Relaxed structures: H3SBr

A uniaxial stress strained H3SBr along [1-100]. Positive strain is tensile. Indices refer to the conventional cell of the ordered crystal (R3m). The atoms and the rest of the lattice relaxed, so that the only stress is the imposed one.

H3SBr (R3m), relaxed in PBEsol+D4 (our DFT code):
{"group": "R3m", "cell": {"a": 5.401, "c": 8.463}, "sites": [["Br", "3a", 0, 0, 0.4473], ["H", "9b", 0.0741, 0.5371, 0.6679], ["S", "3a", 0, 0, 0.9139]]}

H3SBr (R3m), relaxed in BEEF-vdW (VASP) (doubtful: it relaxed to a cell whose proportions differ from the given one's by over 8%):
{"group": "R3m", "cell": {"a": 5.497, "c": 10.347}, "sites": [["Br", "3a", 0, 0, 0.4424], ["H", "9b", 0.0864, 0.5432, 0.6651], ["S", "3a", 0, 0, 0.9273]]}

H3SBr (R3m), relaxed in r2SCAN+D4 (VASP):
{"group": "R3m", "cell": {"a": 5.538, "c": 8.521}, "sites": [["Br", "3a", 0, 0, 0.4469], ["H", "9b", 0.0847, 0.5423, 0.6672], ["S", "3a", 0, 0, 0.9164]]}

H3SBr (R3m), relaxed in optB88-vdW (CP2K):
{"group": "R3m", "cell": {"a": 5.55, "c": 8.622}, "sites": [["Br", "3a", 0, 0, 0.4505], ["H", "9b", 0.0852, 0.5426, 0.6665], ["S", "3a", 0, 0, 0.9151]]}

H3SBr (R3m), -3% uniaxial strain along [1-100], relaxed in HSE06+D3 (VASP):
{"group": "Cm", "cell": {"a": 7.037, "b": 5.507, "c": 4.346, "beta": 109.09}, "sites": [["Br", "2a", 0.0505, 0.5, 0.4499], ["H", "2a", 0.3744, 0.5, 0.7437], ["H", "4b", 0.0661, 0.1861, 0.1259], ["S", "2a", 0.0779, 0, 0.9197]]}

H3SBr (R3m), -3% uniaxial strain along [1-100], relaxed in rVV10 (VASP) (doubtful: it relaxed to a cell whose proportions differ from the given one's by over 8%):
{"group": "Cm", "cell": {"a": 6.704, "b": 5.587, "c": 4.213, "beta": 104.93}, "sites": [["Br", "2a", 0.4548, 0, 0.5448], ["H", "2a", 0.1257, 0, 0.2553], ["H", "4b", 0.4344, 0.3146, 0.8737], ["S", "2a", 0.4156, 0.5, 0.0875]]}

H3SBr (R3m), -3% uniaxial strain along [1-100], relaxed in r2SCAN+D3(BJ) (our DFT code) (doubtful: it relaxed to a cell whose proportions differ from the given one's by over 8%):
{"group": "Cm", "cell": {"a": 6.602, "b": 5.592, "c": 4.174, "beta": 103.92}, "sites": [["Br", "2a", 0.4493, 0, 0.5492], ["H", "2a", 0.1274, 0, 0.2542], ["H", "4b", 0.4356, 0.315, 0.8726], ["S", "2a", 0.417, 0.5, 0.0863]]}

H3SBr (R3m), -3% uniaxial strain along [1-100], relaxed in PBEsol+D4 (our DFT code):
{"group": "Cm", "cell": {"a": 6.604, "b": 5.459, "c": 4.115, "beta": 105.44}, "sites": [["Br", "2a", 0.4491, 0, 0.5499], ["H", "2a", 0.1326, 0, 0.2638], ["H", "4b", 0.4339, 0.3073, 0.8667], ["S", "2a", 0.4156, 0.5, 0.088]]}

H3SBr (R3m), -3% uniaxial strain along [1-100], relaxed in BEEF-vdW (VASP) (doubtful: it relaxed to a cell whose proportions differ from the given one's by over 8%):
{"group": "Cm", "cell": {"a": 7.835, "b": 5.521, "c": 4.669, "beta": 115.6}, "sites": [["Br", "2a", 0.0576, 0.5, 0.4431], ["H", "2a", 0.3756, 0.5, 0.7454], ["H", "4b", 0.0656, 0.1844, 0.1247], ["S", "2a", 0.0705, 0, 0.9271]]}

H3SBr (R3m), -3% uniaxial strain along [1-100], relaxed in r2SCAN+D4 (VASP) (doubtful: it relaxed to a cell whose proportions differ from the given one's by over 8%):
{"group": "Cm", "cell": {"a": 6.65, "b": 5.584, "c": 4.196, "beta": 104.57}, "sites": [["Br", "2a", 0.4487, 0, 0.549], ["H", "2a", 0.1275, 0, 0.2547], ["H", "4b", 0.4355, 0.315, 0.8729], ["S", "2a", 0.4178, 0.5, 0.0854]]}

H3SBr (R3m), -3% uniaxial strain along [1-100], relaxed in optB88-vdW (CP2K):
{"group": "Cm", "cell": {"a": 6.743, "b": 5.582, "c": 4.236, "beta": 105.36}, "sites": [["Br", "2a", 0.453, 0, 0.5467], ["H", "2a", 0.1258, 0, 0.2543], ["H", "4b", 0.4348, 0.3148, 0.8739], ["S", "2a", 0.4168, 0.5, 0.0862]]}

H3SBr (R3m), -1.5% uniaxial strain along [1-100], relaxed in HSE06+D3 (VASP):
{"group": "Cm", "cell": {"a": 6.926, "b": 5.498, "c": 4.362, "beta": 107.52}, "sites": [["Br", "2a", 0.4488, 0, 0.5509], ["H", "2a", 0.1246, 0, 0.2533], ["H", "4b", 0.4353, 0.3135, 0.8754], ["S", "2a", 0.421, 0.5, 0.0801]]}

H3SBr (R3m), -1.5% uniaxial strain along [1-100], relaxed in rVV10 (VASP):
{"group": "Cm", "cell": {"a": 6.618, "b": 5.569, "c": 4.248, "beta": 103.61}, "sites": [["Br", "2a", 0.4538, 0, 0.5459], ["H", "2a", 0.1248, 0, 0.2523], ["H", "4b", 0.4359, 0.3141, 0.875], ["S", "2a", 0.4147, 0.5, 0.0869]]}

H3SBr (R3m), -1.5% uniaxial strain along [1-100], relaxed in r2SCAN+D3(BJ) (our DFT code) (doubtful: it relaxed to a cell whose proportions differ from the given one's by over 8%):
{"group": "Cm", "cell": {"a": 6.53, "b": 5.569, "c": 4.216, "beta": 102.74}, "sites": [["Br", "2a", 0.4481, 0, 0.5511], ["H", "2a", 0.1264, 0, 0.2511], ["H", "4b", 0.4371, 0.3143, 0.8738], ["S", "2a", 0.4163, 0.5, 0.0853]]}

H3SBr (R3m), -1.5% uniaxial strain along [1-100], relaxed in PBEsol+D4 (our DFT code):
{"group": "Cm", "cell": {"a": 6.517, "b": 5.432, "c": 4.157, "beta": 104.23}, "sites": [["Br", "2a", 0.4483, 0, 0.5511], ["H", "2a", 0.1318, 0, 0.2609], ["H", "4b", 0.4352, 0.3065, 0.8679], ["S", "2a", 0.4146, 0.5, 0.0871]]}

H3SBr (R3m), -1.5% uniaxial strain along [1-100], relaxed in BEEF-vdW (VASP) (doubtful: it relaxed to a cell whose proportions differ from the given one's by over 8%):
{"group": "Cm", "cell": {"a": 7.709, "b": 5.509, "c": 4.677, "beta": 114.12}, "sites": [["Br", "2a", 0.0575, 0.5, 0.4429], ["H", "2a", 0.3769, 0.5, 0.7484], ["H", "4b", 0.0645, 0.1848, 0.1232], ["S", "2a", 0.0717, 0, 0.9272]]}

H3SBr (R3m), -1.5% uniaxial strain along [1-100], relaxed in r2SCAN+D4 (VASP) (doubtful: it relaxed to a cell whose proportions differ from the given one's by over 8%):
{"group": "Cm", "cell": {"a": 6.577, "b": 5.562, "c": 4.235, "beta": 103.35}, "sites": [["Br", "2a", 0.4478, 0, 0.551], ["H", "2a", 0.1262, 0, 0.2514], ["H", "4b", 0.437, 0.3143, 0.874], ["S", "2a", 0.417, 0.5, 0.0845]]}

H3SBr (R3m), -1.5% uniaxial strain along [1-100], relaxed in optB88-vdW (CP2K):
{"group": "Cm", "cell": {"a": 6.655, "b": 5.566, "c": 4.269, "beta": 104.0}, "sites": [["Br", "2a", 0.452, 0, 0.5478], ["H", "2a", 0.1248, 0, 0.2513], ["H", "4b", 0.4362, 0.3144, 0.8751], ["S", "2a", 0.4158, 0.5, 0.0856]]}

H3SBr (R3m), +1.5% uniaxial strain along [1-100], relaxed in HSE06+D3 (VASP):
{"group": "Cm", "cell": {"a": 6.758, "b": 5.478, "c": 4.405, "beta": 104.68}, "sites": [["Br", "2a", 0.4464, 0, 0.5538], ["H", "2a", 0.1225, 0, 0.2469], ["H", "4b", 0.4382, 0.3127, 0.8774], ["S", "2a", 0.4197, 0.5, 0.0795]]}

H3SBr (R3m), +1.5% uniaxial strain along [1-100], relaxed in rVV10 (VASP):
{"group": "Cm", "cell": {"a": 6.493, "b": 5.523, "c": 4.335, "beta": 101.41}, "sites": [["Br", "2a", 0.451, 0, 0.5491], ["H", "2a", 0.1229, 0, 0.2462], ["H", "4b", 0.4388, 0.3128, 0.8772], ["S", "2a", 0.4135, 0.5, 0.0852]]}

H3SBr (R3m), +1.5% uniaxial strain along [1-100], relaxed in r2SCAN+D3(BJ) (our DFT code) (doubtful: it relaxed to a cell whose proportions differ from the given one's by over 8%):
{"group": "Cm", "cell": {"a": 6.42, "b": 5.517, "c": 4.306, "beta": 100.64}, "sites": [["Br", "2a", 0.4457, 0, 0.5552], ["H", "2a", 0.1239, 0, 0.2448], ["H", "4b", 0.4401, 0.3126, 0.8758], ["S", "2a", 0.4152, 0.5, 0.0834]]}

H3SBr (R3m), +1.5% uniaxial strain along [1-100], relaxed in PBEsol+D4 (our DFT code):
{"group": "Cm", "cell": {"a": 6.386, "b": 5.369, "c": 4.256, "beta": 102.23}, "sites": [["Br", "2a", 0.4462, 0, 0.5545], ["H", "2a", 0.1299, 0, 0.255], ["H", "4b", 0.4377, 0.3045, 0.8702], ["S", "2a", 0.4134, 0.5, 0.0851]]}

H3SBr (R3m), +1.5% uniaxial strain along [1-100], relaxed in BEEF-vdW (VASP) (doubtful: it relaxed to a cell whose proportions differ from the given one's by over 8%):
{"group": "Cm", "cell": {"a": 7.478, "b": 5.489, "c": 4.693, "beta": 111.12}, "sites": [["Br", "2a", 0.0578, 0.5, 0.4416], ["H", "2a", 0.3794, 0.5, 0.7545], ["H", "4b", 0.0621, 0.1856, 0.1208], ["S", "2a", 0.0736, 0, 0.9273]]}

H3SBr (R3m), +1.5% uniaxial strain along [1-100], relaxed in r2SCAN+D4 (VASP):
{"group": "Cm", "cell": {"a": 6.47, "b": 5.512, "c": 4.319, "beta": 101.19}, "sites": [["Br", "2a", 0.446, 0, 0.5555], ["H", "2a", 0.1235, 0, 0.2447], ["H", "4b", 0.4398, 0.3126, 0.876], ["S", "2a", 0.4159, 0.5, 0.0828]]}

H3SBr (R3m), +1.5% uniaxial strain along [1-100], relaxed in optB88-vdW (CP2K):
{"group": "Cm", "cell": {"a": 6.517, "b": 5.531, "c": 4.342, "beta": 101.56}, "sites": [["Br", "2a", 0.4491, 0, 0.5509], ["H", "2a", 0.1228, 0, 0.2454], ["H", "4b", 0.4393, 0.3134, 0.8772], ["S", "2a", 0.4145, 0.5, 0.0844]]}

H3SBr (R3m), +3% uniaxial strain along [1-100], relaxed in HSE06+D3 (VASP) (doubtful: two programs disagree under rVV10):
{"group": "Cm", "cell": {"a": 6.696, "b": 5.468, "c": 4.428, "beta": 103.37}, "sites": [["Br", "2a", 0.4449, 0, 0.5554], ["H", "2a", 0.1214, 0, 0.2438], ["H", "4b", 0.4397, 0.3123, 0.8782], ["S", "2a", 0.4193, 0.5, 0.0793]]}

H3SBr (R3m), +3% uniaxial strain along [1-100], relaxed in rVV10 (VASP) (doubtful: two programs disagree under rVV10):
{"group": "Cm", "cell": {"a": 6.454, "b": 5.494, "c": 4.383, "beta": 100.53}, "sites": [["Br", "2a", 0.4493, 0, 0.5506], ["H", "2a", 0.1221, 0, 0.2434], ["H", "4b", 0.4401, 0.312, 0.8783], ["S", "2a", 0.4134, 0.5, 0.0845]]}

H3SBr (R3m), +3% uniaxial strain along [1-100], relaxed in r2SCAN+D3(BJ) (our DFT code) (doubtful: two programs disagree under rVV10):
{"group": "Cm", "cell": {"a": 6.383, "b": 5.491, "c": 4.348, "beta": 99.65}, "sites": [["Br", "2a", 0.4447, 0, 0.5579], ["H", "2a", 0.1226, 0, 0.2412], ["H", "4b", 0.4414, 0.3116, 0.8766], ["S", "2a", 0.4149, 0.5, 0.0827]]}

H3SBr (R3m), +3% uniaxial strain along [1-100], relaxed in PBEsol+D4 (our DFT code):
{"group": "Cm", "cell": {"a": 6.335, "b": 5.335, "c": 4.308, "beta": 101.37}, "sites": [["Br", "2a", 0.4452, 0, 0.5565], ["H", "2a", 0.1289, 0, 0.252], ["H", "4b", 0.439, 0.3034, 0.8712], ["S", "2a", 0.413, 0.5, 0.084]]}

H3SBr (R3m), +3% uniaxial strain along [1-100], relaxed in BEEF-vdW (VASP) (doubtful: it relaxed to a cell whose proportions differ from the given one's by over 8%):
{"group": "Cm", "cell": {"a": 7.38, "b": 5.483, "c": 4.701, "beta": 109.66}, "sites": [["Br", "2a", 0.0584, 0.5, 0.4407], ["H", "2a", 0.3806, 0.5, 0.7576], ["H", "4b", 0.0609, 0.186, 0.1197], ["S", "2a", 0.0743, 0, 0.9272]]}

H3SBr (R3m), +3% uniaxial strain along [1-100], relaxed in r2SCAN+D4 (VASP):
{"group": "Cm", "cell": {"a": 6.432, "b": 5.486, "c": 4.362, "beta": 100.21}, "sites": [["Br", "2a", 0.4452, 0, 0.5582], ["H", "2a", 0.1221, 0, 0.2411], ["H", "4b", 0.441, 0.3116, 0.8768], ["S", "2a", 0.4156, 0.5, 0.0821]]}

H3SBr (R3m), +3% uniaxial strain along [1-100], relaxed in optB88-vdW (CP2K):
{"group": "Cm", "cell": {"a": 6.465, "b": 5.513, "c": 4.38, "beta": 100.43}, "sites": [["Br", "2a", 0.4473, 0, 0.5526], ["H", "2a", 0.1218, 0, 0.2425], ["H", "4b", 0.4409, 0.3129, 0.8781], ["S", "2a", 0.4141, 0.5, 0.0838]]}

H3SBr (R3m), +3% uniaxial strain along [1-100], other dimensions held, relaxed in HSE06+D3 (VASP):
{"group": "Cm", "cell": {"a": 6.882, "b": 5.489, "c": 4.453, "beta": 104.55}, "sites": [["Br", "2a", 0.4428, 0, 0.5572], ["H", "2a", 0.1207, 0, 0.2434], ["H", "4b", 0.4397, 0.3126, 0.878], ["S", "2a", 0.422, 0.5, 0.0785]]}

H3SBr (R3m), +3% uniaxial strain along [1-100], other dimensions held, relaxed in rVV10 (VASP):
{"group": "Cm", "cell": {"a": 6.6, "b": 5.545, "c": 4.364, "beta": 100.95}, "sites": [["Br", "2a", 0.4477, 0, 0.5513], ["H", "2a", 0.1211, 0, 0.2426], ["H", "4b", 0.4402, 0.3131, 0.878], ["S", "2a", 0.4157, 0.5, 0.0852]]}

H3SBr (R3m), +3% uniaxial strain along [1-100], other dimensions held, relaxed in r2SCAN+D3(BJ) (our DFT code) (doubtful: it relaxed to a cell whose proportions differ from the given one's by over 8%):
{"group": "Cm", "cell": {"a": 6.519, "b": 5.543, "c": 4.333, "beta": 100.08}, "sites": [["Br", "2a", 0.443, 0, 0.559], ["H", "2a", 0.1219, 0, 0.2403], ["H", "4b", 0.4414, 0.3129, 0.8763], ["S", "2a", 0.4173, 0.5, 0.0831]]}

H3SBr (R3m), +3% uniaxial strain along [1-100], other dimensions held, relaxed in PBEsol+D4 (our DFT code):
{"group": "Cm", "cell": {"a": 6.491, "b": 5.402, "c": 4.275, "beta": 101.61}, "sites": [["Br", "2a", 0.4417, 0, 0.5589], ["H", "2a", 0.1282, 0, 0.2508], ["H", "4b", 0.4394, 0.3045, 0.8702], ["S", "2a", 0.4164, 0.5, 0.0848]]}

H3SBr (R3m), +3% uniaxial strain along [1-100], other dimensions held, relaxed in BEEF-vdW (VASP) (doubtful: it relaxed to a cell whose proportions differ from the given one's by over 8%):
{"group": "Cm", "cell": {"a": 7.631, "b": 5.499, "c": 4.752, "beta": 111.14}, "sites": [["Br", "2a", 0.0613, 0.5, 0.4368], ["H", "2a", 0.3812, 0.5, 0.7584], ["H", "4b", 0.0606, 0.1859, 0.1205], ["S", "2a", 0.0712, 0, 0.9287]]}

H3SBr (R3m), +3% uniaxial strain along [1-100], other dimensions held, relaxed in r2SCAN+D4 (VASP):
{"group": "Cm", "cell": {"a": 6.566, "b": 5.538, "c": 4.349, "beta": 100.67}, "sites": [["Br", "2a", 0.4443, 0, 0.5603], ["H", "2a", 0.1212, 0, 0.2397], ["H", "4b", 0.4409, 0.3128, 0.8764], ["S", "2a", 0.4177, 0.5, 0.0823]]}

H3SBr (R3m), +3% uniaxial strain along [1-100], other dimensions held, relaxed in optB88-vdW (CP2K):
{"group": "Cm", "cell": {"a": 6.627, "b": 5.55, "c": 4.376, "beta": 101.16}, "sites": [["Br", "2a", 0.4461, 0, 0.5536], ["H", "2a", 0.1209, 0, 0.2416], ["H", "4b", 0.4407, 0.3136, 0.8779], ["S", "2a", 0.4167, 0.5, 0.084]]}
